Relaxed structures from a DFT study of an O vacancy near the interface of GeO2 on Ge(001)

They can include metastable forms and reference structures, such as a clean host or a free molecule. Learned potentials proposed many of the starting structures, and made any amorphous part.

A periodic cell (Ge124H6O62), relaxed in r2SCAN:
192
Lattice="11.3532 0 0 0 11.3532 0 0.4811 -0.3806 28.5721" pbc="T T T"
O 10.043 10.409 0.092
O 5.845 0.476 0.539
O 2.892 2.603 0.596
O 8.491 8.1 0.781
H 11.104 5.34 1.014
Ge 1.724 1.317 1.078
Ge 7.247 1.273 1.286
Ge 4.066 3.787 1.301
Ge 1.985 7.311 1.329
Ge 3.776 9.064 1.437
Ge 9.605 9.346 1.443
Ge 10.106 4.31 1.552
Ge 7.334 6.981 1.614
Ge 0.062 2.546 2.596
Ge 2.903 11.056 2.585
Ge 5.795 2.674 2.688
Ge 2.852 5.425 2.671
Ge 0.112 8.265 2.658
Ge 8.465 11.061 2.743
Ge 5.632 8.242 2.805
Ge 8.629 5.511 3.023
Ge 4.354 1.161 4.041
Ge 9.974 1.156 4.068
Ge 1.427 4.012 4.091
Ge 1.416 9.787 4.109
Ge 7.111 4.058 4.242
Ge 4.292 6.761 4.199
Ge 7.027 9.734 4.194
Ge 10.106 6.951 4.266
Ge 2.924 2.619 5.473
Ge 8.584 2.596 5.543
Ge 2.863 8.304 5.512
Ge 0.098 5.437 5.617
Ge 8.573 8.371 5.57
Ge 5.685 11.166 5.613
Ge 11.381 11.168 5.569
Ge 5.718 5.453 5.673
Ge 1.49 1.241 6.942
Ge 7.167 1.21 7.002
Ge 4.297 4.007 7.019
Ge 9.988 4.035 6.99
Ge 1.506 6.887 7.008
Ge 7.176 6.926 6.993
Ge 4.28 9.712 6.984
Ge 9.978 9.765 7.025
Ge 5.76 2.631 8.425
Ge 11.445 2.65 8.402
Ge 2.924 5.48 8.441
Ge 8.588 5.495 8.39
Ge 5.751 8.337 8.413
Ge 11.418 8.315 8.406
Ge 2.886 11.167 8.378
Ge 8.581 11.181 8.458
Ge 4.316 1.217 9.818
Ge 7.178 4.095 9.816
Ge 9.997 6.901 9.836
Ge 1.503 9.746 9.812
Ge 10.038 1.25 9.853
Ge 1.491 4.068 9.86
Ge 4.362 6.909 9.854
Ge 7.156 9.756 9.867
Ge 8.634 2.73 11.232
Ge 2.948 8.368 11.247
Ge 11.473 11.162 11.246
Ge 2.946 2.656 11.268
Ge 5.777 5.486 11.274
Ge 11.43 5.508 11.265
Ge 8.595 8.33 11.271
Ge 5.71 11.177 11.265
Ge 7.136 1.339 12.564
Ge 1.523 6.948 12.641
Ge 1.561 1.2 12.689
Ge 4.348 4.095 12.718
Ge 10.042 4.11 12.731
Ge 7.174 6.911 12.704
Ge 10.062 9.753 12.659
Ge 4.323 9.775 12.753
Ge 8.578 -0.082 13.869
Ge 11.527 2.644 14.066
Ge 5.786 2.68 14.132
Ge 2.917 5.555 14.094
Ge 5.742 8.323 14.134
Ge 11.525 8.352 14.119
Ge 8.63 5.566 14.154
Ge 2.937 -0.16 14.252
Ge 10.026 1.202 15.347
Ge 7.279 9.819 15.305
Ge 1.58 4.069 15.507
Ge 7.203 4.13 15.549
Ge 4.463 1.219 15.645
Ge 10.125 6.947 15.569
Ge 4.242 6.987 15.62
Ge 1.513 9.748 15.719
Ge 9.14 8.948 16.591
Ge 8.903 2.842 16.737
Ge 10.872 10.768 16.754
Ge 3.304 2.996 16.94
Ge 11.304 5.244 16.883
Ge 5.621 5.441 16.898
Ge 5.998 11.1 16.885
O 10.011 4.099 17.262
Ge 2.944 8.399 17.271
O 4.484 4.208 17.501
H 6.892 0.621 17.764
H 0.512 5.604 18.241
O 6.362 6.402 18.213
O 8.386 8.89 18.212
O 8.497 2.107 18.304
O 10.834 0.195 18.371
Ge 4.715 9.694 18.409
O 2.55 2.463 18.456
O 2.082 7.432 18.563
O 10.688 7.571 19.321
O 4.008 11.055 19.303
O 6.936 3.936 19.597
Ge 9.219 8.48 19.691
O 5.497 8.696 19.665
O 1.157 9.788 19.661
Ge 8.415 2.992 19.798
Ge 6.399 7.2 19.78
Ge 0.975 8.053 19.78
Ge 11.146 10.858 19.943
Ge 2.759 2.979 20.115
O 9.856 3.922 20.097
O 4.055 4.133 20.255
O 8.002 7.511 20.466
O 9.773 9.916 20.547
O 1.328 3.839 20.596
Ge 5.69 4.367 20.766
Ge 4.12 0.237 20.948
O 11.641 0.779 21.005
O 5.782 6.097 21.015
O 3.051 1.595 21.136
O 8.236 1.875 21.128
O 5.78 0.658 21.314
Ge 11.1 3.936 21.319
O 1.28 7.678 21.459
O 10.943 5.508 22.021
O 3.631 10.3 22.008
Ge 6.785 1.845 22.105
O 6.065 3.446 22.209
O 10.819 2.824 22.631
O 5.769 8.375 22.555
Ge 11.475 1.204 22.704
Ge 0.476 6.801 22.752
Ge 4.598 9.514 23.219
O 10.441 0.007 23.396
O 3.394 3.363 23.522
O 7.765 6.383 23.645
O 10.509 7.605 23.628
O 1.531 1.302 23.724
O 7.293 1.415 23.701
O 1.766 6.358 23.846
Ge 6.189 7.146 23.758
H 4.026 3.983 23.909
O 4.725 6.15 24.007
O 3.399 8.683 24.191
O 5.355 10.785 24.163
Ge 9.285 6.706 24.545
Ge 3.242 6.98 24.568
Ge 6.923 0.017 24.675
Ge 2.334 2.568 24.657
O 8.36 10.35 24.77
O 10.029 5.166 24.928
Ge 9.869 -0.08 25.056
O 6.216 8.242 25.14
O 1.253 3.811 25.263
H 9.593 1.269 25.683
O 3.188 1.718 25.918
O 11.116 10.408 25.949
Ge 11.242 4.539 26.034
O 8.857 7.579 26.016
Ge 3.012 -0.096 26.119
O 6.728 0.597 26.308
O 3.071 6.709 26.288
Ge 7.208 7.932 26.539
O 10.479 3.204 26.895
O 11.757 5.88 27.066
O 6.438 6.493 27.17
O 4.356 10.782 27.269
O 1.367 8.649 27.423
Ge 1.786 6.921 27.486
O 7.002 9.334 27.55
Ge 0.472 10.141 27.517
Ge 6.065 10.85 27.497
O 7.95 4.148 27.643
O 1.579 0.122 28.09
Ge 9.318 3.212 28.232
Ge 6.806 5.271 28.382
O 8.741 1.556 28.546
O 5.281 4.37 28.557
H 4.645 8.878 28.555

A periodic cell (Ge124H6O62, charge -1, net moment 1 μB), relaxed in r2SCAN:
192
Lattice="11.3532 0 0 0 11.3532 0 0.4811 -0.3806 28.5721" pbc="T T T"
O 4.933 4.92 0.073
H 4.312 9.251 0.073
O 5.796 0.565 0.567
O 3.103 2.891 0.693
Ge 1.803 1.625 0.769
O 8.507 8.189 0.825
H 11.054 5.452 1.068
Ge 7.193 1.369 1.345
Ge 2.013 7.453 1.327
Ge 4.205 4.037 1.44
Ge 9.659 9.457 1.35
Ge 3.795 9.236 1.5
Ge 10.154 4.342 1.62
Ge 7.369 7.094 1.704
Ge 2.837 11.292 2.517
Ge 0.227 2.637 2.631
Ge 2.888 5.607 2.749
Ge 0.138 8.401 2.656
Ge 8.55 11.189 2.703
Ge 5.827 2.793 2.797
Ge 5.654 8.371 2.862
Ge 8.669 5.581 3.056
Ge 4.359 1.227 4.061
Ge 10.049 1.304 4.067
Ge 1.461 4.149 4.144
Ge 1.496 9.914 4.098
Ge 7.118 9.852 4.187
Ge 7.176 4.146 4.313
Ge 4.33 6.901 4.27
Ge 10.156 7.047 4.265
Ge 2.964 2.72 5.488
Ge 8.642 2.674 5.587
Ge 2.89 8.425 5.554
Ge 8.625 8.46 5.574
Ge 5.756 11.276 5.614
Ge 11.416 11.256 5.557
Ge 5.748 5.54 5.707
Ge 0.155 5.569 5.656
Ge 1.523 1.328 6.941
Ge 7.213 1.298 7.035
Ge 4.329 4.086 7.047
Ge 10.044 4.133 7.005
Ge 7.219 7.017 7.001
Ge 4.342 9.819 6.99
Ge 10.027 9.855 7.03
Ge 1.55 6.998 7.054
Ge 2.926 -0.095 8.378
Ge 5.793 2.71 8.447
Ge 11.486 2.728 8.413
Ge 8.623 5.575 8.399
Ge 5.788 8.42 8.421
Ge 11.45 8.41 8.433
Ge 8.623 -0.101 8.472
Ge 2.957 5.558 8.464
Ge 4.346 1.292 9.832
Ge 7.216 4.17 9.825
Ge 10.03 6.976 9.846
Ge 1.544 9.83 9.819
Ge 10.079 1.318 9.86
Ge 1.53 4.133 9.875
Ge 4.403 6.982 9.861
Ge 7.195 9.825 9.878
Ge 8.664 2.788 11.231
Ge 2.979 8.434 11.245
Ge 5.734 -0.117 11.267
Ge 11.509 -0.124 11.258
Ge 2.974 2.715 11.287
Ge 5.809 5.55 11.281
Ge 11.454 5.564 11.266
Ge 8.621 8.39 11.283
Ge 7.165 1.391 12.559
Ge 1.554 7.001 12.626
Ge 1.59 1.253 12.705
Ge 4.384 4.15 12.721
Ge 10.068 4.159 12.73
Ge 7.2 6.967 12.714
Ge 10.093 9.808 12.662
Ge 4.35 9.829 12.755
Ge 8.593 -0.037 13.869
Ge 5.818 2.723 14.13
Ge 11.543 2.687 14.069
Ge 2.936 5.6 14.081
Ge 8.648 5.601 14.149
Ge 5.755 8.369 14.138
Ge 11.553 8.386 14.109
Ge 2.963 -0.12 14.258
Ge 10.042 1.24 15.346
Ge 7.293 9.858 15.306
Ge 1.604 4.11 15.492
Ge 10.155 6.964 15.549
Ge 4.496 1.257 15.64
Ge 7.232 4.162 15.555
Ge 4.255 7.016 15.612
Ge 1.539 9.767 15.713
Ge 9.15 8.946 16.563
Ge 10.875 10.764 16.704
Ge 8.93 2.875 16.754
Ge 3.324 3.027 16.916
Ge 11.33 5.268 16.877
Ge 5.624 5.458 16.882
Ge 6.01 11.127 16.895
O 10.065 4.103 17.297
Ge 2.946 8.399 17.273
O 4.482 4.244 17.524
H 6.894 0.629 17.802
H 0.551 5.632 18.227
O 6.369 6.433 18.184
O 8.408 8.834 18.187
O 10.81 0.161 18.331
O 8.491 2.146 18.318
O 2.551 2.445 18.409
Ge 4.704 9.713 18.396
O 2.101 7.418 18.574
O 3.97 11.068 19.28
O 10.691 7.497 19.36
O 6.819 3.921 19.568
Ge 9.212 8.411 19.676
O 5.506 8.73 19.657
O 1.128 9.738 19.666
Ge 8.323 3.025 19.807
Ge 6.371 7.211 19.756
Ge 0.979 8.001 19.797
Ge 11.101 10.8 19.887
Ge 2.679 2.953 20.072
O 9.715 4.01 20.161
O 3.925 4.151 20.293
O 1.209 3.776 20.499
O 7.976 7.471 20.455
O 9.74 9.865 20.513
Ge 5.582 4.39 20.736
Ge 4.047 0.226 20.934
O 11.566 0.746 20.921
O 5.688 6.118 20.959
O 2.968 1.581 21.114
O 8.131 1.903 21.131
O 5.694 0.671 21.322
Ge 11.027 3.905 21.309
O 1.304 7.598 21.468
O 3.59 10.232 21.941
Ge 6.676 1.882 22.104
O 10.961 5.434 22.106
O 5.957 3.482 22.189
Ge 11.327 1.105 22.615
O 10.742 2.746 22.574
O 5.783 8.38 22.606
Ge 0.519 6.733 22.786
O 10.166 -0.011 23.229
Ge 4.547 9.494 23.193
O 1.4 0.995 23.613
O 10.563 7.569 23.64
O 7.158 1.474 23.713
O 1.834 6.259 23.846
O 7.814 6.433 23.766
O 3.548 2.728 23.895
Ge 6.23 7.195 23.854
O 4.784 6.168 24.061
O 5.211 10.819 24.13
O 3.354 8.656 24.176
H 4.016 3.448 24.333
Ge 9.361 6.744 24.648
Ge 3.272 6.947 24.599
Ge 6.767 0.058 24.651
Ge 2.107 2.172 24.711
O 8.139 10.318 24.665
Ge 9.728 -0.271 24.91
O 0.999 3.501 24.915
O 10.125 5.252 25.139
O 6.195 8.31 25.214
O 10.895 9.931 25.513
H 9.659 0.99 25.747
Ge 11.28 4.285 26.045
O 8.908 7.724 26.039
O 2.471 1.293 26.187
Ge 2.975 10.906 26.229
O 6.6 0.645 26.284
O 3.102 6.76 26.322
Ge 7.255 8.034 26.576
O 10.386 3.014 26.853
O 11.787 7.675 26.927
Ge 11.56 9.403 27.028
O 0.952 5.066 27.231
O 6.536 6.582 27.201
O 1.792 10.097 27.291
O 4.345 10.724 27.353
Ge 1.755 6.627 27.488
Ge 6.067 10.905 27.54
O 7.083 9.452 27.571
O 8.074 4.29 27.692
Ge 9.353 3.226 28.285
O 10.569 9.871 28.387
Ge 6.938 5.406 28.45
O 8.636 1.627 28.564

A periodic cell (Ge124H6O62), relaxed in HSE06:
192
Lattice="11.3532 0 0 0 11.3532 0 0.4811 -0.3806 28.5721" pbc="T T T"
O 8.173 2.024 0.016
H 4.22 9.41 0.041
O 4.938 4.898 0.105
O 5.766 0.608 0.558
O 3.131 2.869 0.807
O 8.507 8.186 0.845
H 11.126 5.447 1.031
Ge 1.99 1.565 1.235
Ge 7.181 1.367 1.325
Ge 1.995 7.443 1.286
Ge 9.64 9.459 1.364
Ge 4.244 4.059 1.498
Ge 10.16 4.365 1.518
Ge 3.81 9.189 1.485
Ge 7.384 7.06 1.676
Ge 0.169 2.667 2.621
Ge 0.143 8.402 2.638
Ge 2.896 5.639 2.742
Ge 2.994 11.188 2.709
Ge 8.519 11.178 2.695
Ge 5.874 2.799 2.814
Ge 5.678 8.34 2.841
Ge 8.706 5.567 3.034
Ge 4.449 1.259 4.141
Ge 10.046 1.252 4.052
Ge 1.508 4.137 4.119
Ge 1.47 9.875 4.14
Ge 7.116 9.831 4.188
Ge 7.219 4.152 4.32
Ge 4.343 6.907 4.273
Ge 10.178 7.041 4.251
Ge 2.981 2.717 5.51
Ge 8.685 2.675 5.581
Ge 0.165 5.543 5.632
Ge 2.913 8.421 5.57
Ge 8.637 8.445 5.564
Ge 11.422 11.253 5.579
Ge 5.773 5.546 5.701
Ge 5.797 11.248 5.655
Ge 1.534 1.329 6.952
Ge 7.256 1.294 7.038
Ge 4.356 4.095 7.047
Ge 10.067 4.13 7.013
Ge 1.565 6.976 7.039
Ge 7.235 7.018 7.005
Ge 4.35 9.816 7.014
Ge 10.028 9.84 7.032
Ge 2.936 -0.093 8.389
Ge 0.149 2.73 8.423
Ge 5.818 2.707 8.439
Ge 8.639 5.576 8.398
Ge 5.805 8.417 8.429
Ge 11.463 8.394 8.421
Ge 8.644 -0.107 8.485
Ge 2.975 5.558 8.465
Ge 4.363 1.297 9.831
Ge 7.231 4.171 9.823
Ge 10.042 6.977 9.847
Ge 1.551 9.823 9.813
Ge 10.095 1.319 9.866
Ge 1.546 4.137 9.879
Ge 4.417 6.983 9.864
Ge 7.205 9.828 9.885
Ge 8.676 2.791 11.231
Ge 2.991 8.436 11.242
Ge 5.746 -0.113 11.27
Ge 11.518 -0.129 11.257
Ge 2.99 2.721 11.287
Ge 5.82 5.55 11.279
Ge 11.468 5.569 11.266
Ge 8.634 8.395 11.284
Ge 7.175 1.4 12.559
Ge 1.565 7.009 12.624
Ge 1.601 1.253 12.697
Ge 4.394 4.157 12.723
Ge 10.078 4.164 12.727
Ge 7.209 6.973 12.708
Ge 10.1 9.814 12.669
Ge 4.356 9.834 12.753
Ge 8.599 -0.027 13.873
Ge 5.826 2.729 14.128
Ge 11.551 2.69 14.062
Ge 2.947 5.612 14.079
Ge 8.657 5.611 14.141
Ge 5.763 8.374 14.132
Ge 11.565 8.396 14.104
Ge 2.967 -0.117 14.254
Ge 10.042 1.258 15.349
Ge 7.291 9.871 15.304
Ge 1.607 4.12 15.48
Ge 7.235 4.179 15.544
Ge 10.161 6.98 15.536
Ge 4.498 1.263 15.63
Ge 4.261 7.034 15.612
Ge 1.538 9.778 15.708
Ge 9.16 8.967 16.55
Ge 10.883 10.787 16.707
Ge 8.925 2.896 16.753
Ge 6.001 -0.218 16.897
Ge 3.325 3.034 16.898
Ge 11.33 5.28 16.862
Ge 5.629 5.472 16.878
O 10.062 4.125 17.265
Ge 2.941 8.412 17.272
O 4.495 4.24 17.476
H 6.894 0.647 17.787
H 0.564 5.644 18.206
O 6.361 6.424 18.191
O 8.424 8.845 18.166
O 10.841 0.167 18.336
O 8.463 2.188 18.311
O 2.567 2.464 18.395
Ge 4.685 9.736 18.406
O 2.089 7.411 18.539
O 10.677 7.498 19.33
O 3.965 11.081 19.302
O 6.81 3.948 19.592
O 5.499 8.727 19.62
O 1.128 9.706 19.613
Ge 6.37 7.223 19.749
Ge 9.214 8.425 19.656
Ge 8.311 3.056 19.806
Ge 0.965 7.981 19.766
Ge 11.139 10.792 19.883
Ge 2.687 2.994 20.046
O 9.719 4.015 20.149
O 3.907 4.22 20.251
O 7.971 7.502 20.431
O 1.2 3.772 20.481
O 9.765 9.869 20.484
Ge 5.558 4.416 20.73
Ge 4.06 0.257 20.948
O 11.672 0.675 20.951
O 5.704 6.137 20.963
O 3.059 1.672 21.119
O 8.108 1.958 21.137
O 5.712 0.67 21.325
Ge 11.024 3.898 21.298
O 1.249 7.583 21.439
O 3.577 10.299 21.972
Ge 6.66 1.902 22.103
O 10.965 5.399 22.137
O 5.848 3.46 22.169
O 10.738 2.701 22.515
Ge 11.397 1.097 22.622
O 5.719 8.417 22.593
Ge 0.467 6.751 22.774
Ge 4.517 9.547 23.227
O 10.264 -0.029 23.261
O 1.487 1.089 23.591
O 10.49 7.568 23.608
O 7.151 1.52 23.71
O 7.745 6.447 23.738
Ge 6.16 7.204 23.797
O 1.774 6.327 23.855
H 3.853 3.324 24.045
O 4.708 6.201 24.016
O 5.236 10.847 24.131
O 3.316 8.701 24.173
Ge 9.279 6.768 24.618
Ge 3.226 7.006 24.579
Ge 6.76 0.115 24.656
O 3.694 2.596 24.651
O 8.141 10.387 24.669
Ge 9.742 -0.247 24.916
Ge 2.033 2.145 24.877
O 0.954 3.521 24.869
O 10.06 5.298 25.151
O 6.117 8.291 25.175
O 10.872 9.954 25.584
H 9.689 1.032 25.725
Ge 11.241 4.318 25.987
O 8.801 7.736 26.011
O 6.619 0.679 26.299
O 3.049 6.793 26.302
O 1.943 1.267 26.372
Ge 7.153 8.06 26.542
O 10.357 3.041 26.802
O 11.73 7.701 27.021
Ge 11.525 9.425 27.087
O 0.901 5.09 27.192
O 6.473 6.619 27.236
O 4.256 10.946 27.236
Ge 1.717 6.636 27.448
O 1.78 9.997 27.433
Ge 5.971 -0.367 27.522
O 6.885 9.467 27.534
Ge 2.623 0.177 27.559
O 8.04 4.29 27.669
Ge 9.327 3.232 28.214
Ge 6.914 5.409 28.417
O 10.516 9.91 28.428

A periodic cell (Ge124H6O62, charge -1, net moment 1 μB), relaxed in HSE06:
192
Lattice="11.3532 0 0 0 11.3532 0 0.4811 -0.3806 28.5721" pbc="T T T"
O 8.164 2.014 0.031
O 4.94 4.933 0.106
H 4.3 9.265 0.091
O 5.819 0.543 0.561
O 3.101 2.899 0.711
Ge 1.802 1.632 0.769
O 8.511 8.202 0.86
H 11.07 5.454 1.087
Ge 2.011 7.447 1.34
Ge 7.189 1.36 1.358
Ge 9.665 9.462 1.376
Ge 4.203 4.037 1.452
Ge 3.788 9.239 1.522
Ge 10.162 4.343 1.632
Ge 7.372 7.1 1.712
Ge 2.825 11.298 2.533
Ge 0.23 2.631 2.643
Ge 0.138 8.395 2.671
Ge 8.55 11.192 2.722
Ge 5.819 2.783 2.805
Ge 2.886 5.605 2.761
Ge 5.652 8.369 2.873
Ge 8.666 5.579 3.062
Ge 4.353 1.222 4.073
Ge 10.049 1.306 4.079
Ge 1.494 9.909 4.108
Ge 1.457 4.147 4.153
Ge 7.114 9.85 4.197
Ge 7.172 4.141 4.315
Ge 4.328 6.899 4.279
Ge 10.153 7.043 4.274
Ge 2.962 2.72 5.494
Ge 8.641 2.674 5.592
Ge 2.889 8.425 5.559
Ge 8.623 8.459 5.578
Ge 5.754 11.275 5.621
Ge 11.413 11.252 5.565
Ge 5.747 5.536 5.71
Ge 0.153 5.567 5.662
Ge 1.521 1.327 6.942
Ge 7.212 1.298 7.038
Ge 4.327 4.084 7.049
Ge 10.041 4.132 7.009
Ge 7.218 7.014 7.001
Ge 4.34 9.817 6.994
Ge 10.023 9.852 7.034
Ge 1.549 6.997 7.056
Ge 2.924 -0.095 8.378
Ge 5.791 2.709 8.447
Ge 11.484 2.726 8.412
Ge 8.622 5.576 8.399
Ge 5.788 8.417 8.418
Ge 11.447 8.408 8.433
Ge 8.621 -0.102 8.473
Ge 2.955 5.556 8.463
Ge 4.344 1.292 9.829
Ge 7.214 4.17 9.822
Ge 10.027 6.976 9.845
Ge 1.542 9.83 9.815
Ge 10.078 1.317 9.857
Ge 1.527 4.132 9.871
Ge 4.402 6.982 9.856
Ge 7.192 9.823 9.875
Ge 8.664 2.788 11.224
Ge 2.979 8.434 11.237
Ge 5.732 -0.119 11.261
Ge 11.506 -0.125 11.252
Ge 2.972 2.715 11.282
Ge 5.805 5.55 11.274
Ge 11.452 5.563 11.26
Ge 8.62 8.392 11.28
Ge 7.165 1.39 12.546
Ge 1.555 7 12.614
Ge 1.588 1.251 12.696
Ge 4.382 4.15 12.714
Ge 10.067 4.158 12.721
Ge 7.196 6.968 12.704
Ge 4.346 9.828 12.746
Ge 10.092 9.809 12.659
Ge 8.592 -0.034 13.863
Ge 5.818 2.718 14.113
Ge 11.542 2.687 14.058
Ge 2.934 5.602 14.071
Ge 8.644 5.601 14.133
Ge 5.753 8.369 14.126
Ge 11.556 8.387 14.095
Ge 2.959 -0.122 14.246
Ge 10.038 1.247 15.339
Ge 7.288 9.862 15.293
Ge 1.6 4.11 15.48
Ge 7.229 4.16 15.533
Ge 10.153 6.967 15.523
Ge 4.493 1.258 15.619
Ge 4.254 7.019 15.599
Ge 1.535 9.767 15.698
Ge 9.154 8.95 16.537
Ge 8.926 2.884 16.745
Ge 10.874 10.769 16.689
Ge 6.002 -0.221 16.882
Ge 3.323 3.024 16.894
Ge 11.321 5.272 16.855
Ge 5.623 5.453 16.857
O 10.052 4.119 17.271
Ge 2.942 8.4 17.256
O 4.481 4.241 17.483
H 6.888 0.637 17.784
H 0.55 5.65 18.198
O 6.383 6.404 18.159
O 8.429 8.82 18.161
O 10.822 0.14 18.322
O 8.481 2.159 18.303
O 2.576 2.431 18.388
Ge 4.7 9.712 18.38
O 2.095 7.422 18.548
O 10.693 7.49 19.349
O 3.982 11.046 19.293
O 6.821 3.916 19.571
O 5.516 8.705 19.601
Ge 6.377 7.195 19.718
Ge 9.215 8.399 19.651
O 1.12 9.717 19.654
Ge 8.318 3.02 19.798
Ge 0.978 7.987 19.778
Ge 11.106 10.783 19.876
Ge 2.684 2.937 20.047
O 9.714 3.989 20.159
O 3.93 4.127 20.272
O 7.975 7.462 20.416
O 1.201 3.738 20.453
O 9.742 9.851 20.482
Ge 5.577 4.388 20.72
Ge 4.054 0.217 20.937
O 11.587 0.701 20.929
O 5.679 6.114 20.915
O 2.979 1.573 21.089
O 8.115 1.904 21.119
O 5.687 0.684 21.331
Ge 11.038 3.885 21.286
O 1.29 7.582 21.445
O 3.611 10.236 21.958
Ge 6.672 1.893 22.099
O 10.999 5.403 22.093
O 5.958 3.489 22.17
O 10.766 2.722 22.542
Ge 11.357 1.091 22.612
O 5.771 8.363 22.61
Ge 0.521 6.722 22.768
O 10.212 -0.022 23.247
Ge 4.558 9.489 23.206
O 1.426 1.02 23.612
O 10.551 7.53 23.618
O 7.141 1.491 23.71
O 1.839 6.28 23.826
O 7.801 6.414 23.753
Ge 6.221 7.174 23.843
O 3.541 2.794 23.899
O 4.773 6.163 24.062
O 5.235 10.804 24.135
O 3.373 8.651 24.191
H 4.006 3.508 24.342
Ge 9.347 6.719 24.628
Ge 3.268 6.946 24.599
Ge 6.772 0.078 24.652
Ge 2.12 2.198 24.709
O 8.145 10.352 24.654
Ge 9.738 -0.266 24.914
O 0.989 3.494 24.94
O 10.114 5.241 25.141
O 6.199 8.281 25.199
O 10.869 9.929 25.553
H 9.673 1.005 25.738
O 8.89 7.7 26.01
Ge 11.264 4.283 26.053
O 2.521 1.322 26.171
Ge 2.984 10.936 26.24
O 6.603 0.643 26.287
O 3.082 6.74 26.314
Ge 7.251 8.019 26.561
O 10.374 3.022 26.868
O 0.464 7.709 26.965
Ge 11.568 9.426 27.055
O 0.918 5.087 27.231
O 6.546 6.579 27.211
O 1.782 10.155 27.284
O 4.36 10.715 27.337
Ge 1.754 6.623 27.496
O 7.075 9.443 27.537
Ge 6.075 10.899 27.536
O 8.069 4.282 27.729
Ge 9.353 3.225 28.304
O 10.597 9.876 28.426
Ge 6.938 5.409 28.46
